Relaxed surfaces of SrRuO3 (Pnma)

Miller indices refer to the conventional cell with roughly a = 5.5 Å, b = 7.8 Å, c = 5.6 Å. A slab's termination, or an adsorbate's site, needn't be the most stable one. Unless it was free, the lattice is the bulk crystal's, which may come from another functional.

A (211) slab (60 O, 20 Ru and 20 Sr atoms, net moment 36 μB), relaxed in r2SCAN with the first 34 atoms held:
100
Lattice="9.6271 0 0 -3.1589 10.6505 0 0 0 27.2147" pbc="T T F"
Sr 4.821 4.407 11.482
O -1.052 7.104 11.501
Ru 1.617 3.384 11.958
Ru 0.038 8.709 11.958
Sr 8.04 2.361 12.433
O 1.128 10.315 12.415
O 7.335 4.766 12.55
Sr 6.46 7.818 12.65
O 3.033 2.182 12.663
O 1.453 7.532 12.703
O 5.941 10.482 12.688
O 2.521 4.933 12.824
Ru 4.814 1.443 13.141
Ru 3.234 6.768 13.141
O 3.947 8.603 13.458
O 6.594 0.704 13.619
O 0.527 3.054 13.594
Sr 0.008 5.718 13.633
O 5.015 6.004 13.579
O -0.867 8.769 13.732
Sr 1.587 0.525 13.849
O 5.341 3.221 13.868
Ru 6.431 4.827 14.325
Ru 4.851 10.152 14.325
O 7.521 6.432 14.781
Sr 1.647 9.129 14.8
O 4.101 0.884 14.917
Sr 3.226 3.935 15.016
O 6.267 8.95 15.03
O 7.846 3.649 15.07
O 2.707 6.599 15.055
O 8.914 1.051 15.191
Ru 0 2.885 15.508
Ru -1.579 8.211 15.508
O 7.598 2.15 7.882
O 0.075 9.63 7.874
O 1.623 4.697 8
Sr 6.469 5.07 8.038
O 5.893 7.678 8.018
Sr 4.88 10.212 7.95
O 2.527 2.213 8.113
O 5.671 0.472 8.538
Ru 3.172 3.863 8.504
O 4.057 5.734 8.709
Ru 1.645 9.507 8.65
Sr 0.108 2.89 8.837
O 5.102 3.237 8.815
O 0.517 0.134 8.944
O -0.97 5.846 9.009
O 3.366 8.537 8.971
Sr -1.615 8.331 9.151
Ru 6.499 2.027 9.425
Ru 4.825 7.303 9.546
Sr 1.651 6.225 9.95
O 7.533 3.562 10.132
Sr 3.187 1.089 10.21
O 0.902 8.532 10.165
O 7.833 0.739 10.294
O 6.252 6.113 10.324
O 2.791 3.745 10.362
O 5.707 8.853 10.501
Ru 0.001 0.018 10.749
Ru -1.556 5.357 10.749
O 0.722 1.854 11.052
O 0.231 4.622 11.216
O 3.747 6.928 11.227
O -1.359 9.9 11.209
O 5.476 1.894 11.271
Sr 3.293 9.646 11.386
O 0.748 4.724 15.844
Sr 6.264 1.839 15.904
O 3.648 9.955 15.902
O 1.776 2.108 15.998
O 0.211 7.461 16.003
O 5.615 4.833 16.096
Sr 4.819 7.193 16.05
O -1.005 9.939 16.287
Ru 1.628 6.282 16.784
Ru 3.245 0.934 16.853
Sr -1.511 5.231 17.089
Sr 0.101 0.108 17.301
O 4.22 2.598 17.27
O 3.077 5.072 17.338
O -2.184 7.548 17.339
O -0.513 2.741 17.519
O 2.465 7.84 17.599
O 1.449 10.392 17.556
Ru 3.3 9.603 17.791
O 5.149 8.822 17.874
Ru 4.838 4.399 18.016
O 0.573 5.915 18.311
O 2.209 0.933 18.416
Sr 1.687 3.387 18.352
Sr -0.027 8.511 18.373
O 7.334 0.517 18.495
Ru 7.557 2.301 18.585
O 6.541 3.788 18.717
O 5.271 6.115 18.843
Ru 6.206 7.679 18.918
O -2.132 8.278 19.942

A (131) slab (60 O, 20 Ru and 20 Sr atoms, net moment 38.2 μB), relaxed in r2SCAN with the first 41 atoms held:
100
Lattice="7.8655 0 0 3.8559 14.1682 0 0 0 27.6139" pbc="T T F"
O 8.028 8.059 11.669
O 5.874 0.786 11.795
Ru 3.907 1.103 11.862
Ru 7.84 1.103 11.862
O 1.94 1.42 11.929
O 3.642 8.314 12.055
Sr 5.937 3.912 12.349
O 3.649 11.109 12.274
Sr 2.031 3.89 12.364
O 8.029 10.739 12.52
O 5.847 6.61 12.632
O 7.549 13.505 12.758
Ru 3.882 6.55 12.951
Ru 7.814 6.55 12.951
O 4.07 13.763 13.143
O 1.916 6.489 13.269
O 7.6 2.36 13.381
Sr 5.732 9.209 13.537
O 4.114 1.99 13.627
Sr 9.692 9.187 13.552
O 4.121 4.785 13.846
O 5.823 11.679 13.972
Ru 3.856 11.996 14.039
Ru 7.789 11.996 14.039
O 9.754 12.313 14.107
O 7.6 5.04 14.233
Sr 2.029 0.637 14.527
Sr 5.989 0.615 14.541
O 7.607 7.834 14.452
O 4.122 7.464 14.698
O 1.94 3.335 14.81
O 3.642 10.23 14.936
Ru 3.907 3.275 15.128
Ru 7.84 3.275 15.128
O 8.028 10.488 15.32
O 5.874 3.214 15.446
O 7.549 13.253 15.559
Sr 1.825 5.934 15.715
Sr 5.785 5.912 15.73
O 4.063 12.883 15.805
O 8.079 1.51 16.024
O 7.748 0.521 7.887
O 3.978 2.913 8.367
O 5.829 13.115 8.603
Ru 3.831 13.028 8.674
Ru 7.704 12.914 8.948
O 9.643 13.029 8.856
O 7.897 6.169 8.976
Sr 5.863 1.505 9.132
Sr 1.805 1.586 9.105
O 3.962 8.42 9.346
O 7.528 11.108 9.354
O 3.957 11.286 9.549
O 1.904 4.127 9.552
Ru 3.883 4.15 9.703
O 5.822 4.613 9.748
Ru 7.827 4.527 9.765
O 3.787 0.362 9.992
Sr 1.975 7.202 10.135
Sr 5.831 7.127 10.178
O 7.659 2.563 10.465
O 9.726 9.792 10.468
Ru 3.839 9.752 10.629
O 4.062 13.903 10.556
Ru 7.793 9.78 10.686
O 5.818 9.673 11.009
O 3.664 5.684 11.121
O 4.086 2.941 11.154
Sr 5.728 12.308 11.393
Sr 9.743 12.442 11.391
O 8.003 5.135 11.57
O 9.776 8.425 16.192
Ru 7.804 8.738 16.201
Ru 3.872 8.746 16.27
O 5.837 9.007 16.281
O 3.696 1.798 16.488
O 3.718 4.664 16.519
Sr 5.971 11.471 16.805
Sr 9.825 11.476 16.767
O 5.906 0.081 17.011
O 8.067 4.111 16.972
O 7.655 6.99 17.04
Ru 7.902 0.142 17.326
Ru 7.769 14.049 17.283
O 4.005 7.207 17.641
O 5.809 14.067 17.691
O 3.733 9.93 17.8
Sr 5.855 2.652 17.879
O 7.906 9.582 17.933
Sr 1.881 2.606 18
O 7.967 12.499 18.185
Ru 3.877 5.235 18.344
O 5.886 5.184 18.275
Ru 7.826 5.47 18.489
O 1.94 5.593 18.569
Sr 9.711 8.11 18.71
Sr 6.004 8.156 18.692
O 7.732 1.294 18.753
O 3.846 3.588 19.143
O 7.723 6.822 19.764

A (201) slab (60 O, 20 Ru and 20 Sr atoms, net moment 36 μB), relaxed in r2SCAN:
100
Lattice="7.8451 0 0 0 12.4607 0 0 0 27.812" pbc="T T F"
O 2.55 0.28 7.075
Ru 3.494 1.373 8.009
Sr 1.935 7.691 7.974
O 3.689 9.549 8.423
O 0.198 9.572 8.434
O 3.84 3.103 8.504
O 0.146 3.202 8.611
O 1.951 5.304 8.665
Sr 5.903 10.979 8.781
Ru 3.899 4.994 9.049
Ru 0.016 4.955 9.071
Sr 1.9 11.246 9.094
O 5.877 4.773 9.207
O 4.054 6.932 9.267
O 7.702 6.977 9.277
O 4.323 0.359 9.394
O 7.591 0.257 9.532
Sr 6.026 2.318 9.891
Ru 3.919 8.735 10.128
Ru 7.82 8.729 10.141
O 5.873 9.015 10.182
Sr 1.874 2.627 10.338
O 1.947 8.47 10.298
O 3.549 4.639 10.914
O 0.286 4.708 10.961
O 3.688 10.512 11.015
O 0.208 10.493 11.083
O 1.964 0.271 11.181
Sr 5.872 6.259 11.267
Ru 3.925 0.003 11.392
Ru 7.825 12.436 11.385
Sr 1.957 6.358 11.613
O 5.878 12.178 11.617
O 4.165 1.976 11.696
O 7.612 1.943 11.771
O 4.089 7.862 11.965
O 7.659 7.862 11.966
O 5.878 4.05 12.507
Ru 3.937 3.711 12.644
Sr 5.882 9.894 12.582
Ru 7.82 3.72 12.691
O 1.953 3.415 12.809
Sr 1.967 10.025 12.778
O 0.239 12.06 13.39
O 3.671 12.094 13.36
O 0.206 5.519 13.548
O 3.705 5.521 13.509
Sr 5.869 1.184 13.739
O 1.953 7.73 13.806
Ru 3.914 7.459 13.904
Ru 7.837 7.468 13.908
O 5.876 7.197 14.006
Sr 1.946 1.282 14.073
O 4.129 9.408 14.264
O 7.628 9.406 14.302
O 4.161 2.867 14.422
O 7.593 2.833 14.452
Sr 5.889 4.902 15.034
O 5.875 11.512 15.003
Ru 3.897 11.207 15.121
Sr 1.96 5.033 15.23
Ru 0.014 11.216 15.168
O 1.955 10.877 15.305
O 0.166 7.065 15.847
O 3.736 7.065 15.846
O 3.689 0.523 16.041
O 0.243 0.491 16.116
O 1.956 2.749 16.195
Sr 5.88 8.569 16.199
Ru 0.003 2.463 16.42
Ru 3.902 2.491 16.427
Sr 1.949 8.668 16.545
O 5.886 2.196 16.631
O 4.131 4.434 16.728
O 7.61 4.415 16.797
O 4.208 10.219 16.851
O 7.472 10.288 16.898
O 5.87 6.457 17.514
Sr 5.797 12.3 17.474
O 1.95 5.912 17.63
Ru 3.897 6.198 17.671
Ru 7.841 6.192 17.684
Sr 2.104 0.148 17.921
O 3.669 2.209 18.28
O 0.401 2.107 18.418
O 0.132 7.995 18.545
O 3.779 7.95 18.535
O 1.954 10.154 18.605
Sr 5.822 3.681 18.718
Ru 3.939 9.972 18.741
Ru 7.821 9.933 18.763
Sr 1.981 3.948 19.031
O 5.873 9.623 19.147
O 4.069 11.725 19.201
O 7.762 11.825 19.307
O 4.121 5.355 19.378
O 7.611 5.378 19.389
Ru 7.417 1.093 19.803
Sr 5.857 7.236 19.838
O 6.473 2.186 20.737

A (112) slab (60 O, 20 Ru and 20 Sr atoms, net moment 36 μB), relaxed in r2SCAN with the first 33 atoms held:
100
Lattice="9.6061 0 0 3.2078 10.6359 0 0 0 27.0388" pbc="T T F"
O 4.104 9.082 11.576
Ru 3.203 1.927 11.895
Ru 4.807 7.245 11.895
O 5.511 5.408 12.213
O 8.903 0.541 12.491
Sr 11.285 8.111 12.45
O 3.722 0.145 12.624
Sr 9.535 2.969 12.559
O 10.692 5.468 12.626
O 6.423 8.027 12.747
O 4.792 2.742 12.767
Ru 6.407 3.854 13.082
Ru 8.011 9.172 13.082
O 8.022 4.967 13.398
O 9.599 10.317 13.418
O 2.122 2.241 13.538
O 9.092 7.563 13.541
Sr 3.279 4.74 13.606
O 3.911 7.168 13.674
Sr 4.736 10.234 13.714
O 7.303 2.3 13.951
Ru 8.007 0.463 14.27
Ru 9.61 5.781 14.27
O 11.918 9.263 14.588
Sr 4.878 1.329 14.825
O 5.704 4.395 14.866
Sr 6.336 6.823 14.934
O 10.129 4 14.999
O 7.493 9.322 15.001
O 9.622 1.245 15.122
O 11.199 6.596 15.142
Ru 1.604 2.391 15.457
Ru 3.208 7.709 15.457
O 5.137 6.957 7.237
Sr 8.018 0.381 7.914
O 9.095 3.343 7.853
O 10.656 8.389 7.916
O 3.195 0.617 8.035
O 3.977 3.148 8.023
Sr 9.568 5.852 7.984
Ru 6.36 6.772 8.413
Ru 4.71 1.539 8.454
O 6.563 2.414 8.596
O 8.06 7.71 8.644
O 9.037 10.45 8.808
Sr 1.662 2.564 8.851
O 2.13 5.224 8.859
Sr 3.162 7.702 8.9
O 3.798 10.124 8.941
O 7.265 5.174 9.119
Ru 8.049 3.358 9.423
Ru 9.579 8.709 9.459
O 8.725 1.573 9.906
Sr 4.903 4.285 10.037
O 5.702 7.44 10.103
Sr 6.353 9.825 10.055
O 4.41 1.633 10.33
O 10.149 6.939 10.283
O 9.591 4.258 10.388
O 11.149 9.539 10.385
Ru 1.618 5.31 10.686
Ru 3.245 10.615 10.685
O 1.646 1.114 10.955
O 3.219 6.453 11.019
O 2.697 3.695 11.121
O 8.499 9.003 11.156
Sr 6.541 0.896 11.272
O 7.09 3.356 11.261
Sr 7.964 6.359 11.358
O 3.219 3.504 15.779
O 4.84 8.844 15.763
O 8.609 6.107 15.927
Sr 9.611 8.554 15.94
O 7.031 0.335 15.964
O 2.674 0.777 15.975
Sr 7.829 3.568 15.967
O 4.091 6.152 16.337
Ru 4.824 4.269 16.741
Ru 6.406 9.614 16.751
O 5.538 2.441 17
Sr 1.777 5.171 17.218
Sr 3.273 10.605 17.202
O 6.854 7.813 17.33
O 2.594 8.292 17.255
O 1.135 2.552 17.473
O 6.418 5.112 17.503
O 7.96 10.46 17.547
Ru 6.498 0.771 17.778
Ru 7.95 6.305 17.989
Sr 3.345 1.779 18.241
O 3.86 4.247 18.327
O 5.336 9.928 18.291
O 8.081 1.632 18.445
Sr 4.705 7.187 18.44
Ru 9.202 3.037 18.526
O 9.093 4.833 18.607
O 10.436 9.814 18.558
Ru 10.879 8.029 18.748
O 9.191 7.402 18.897
O 2.387 6.717 19.267
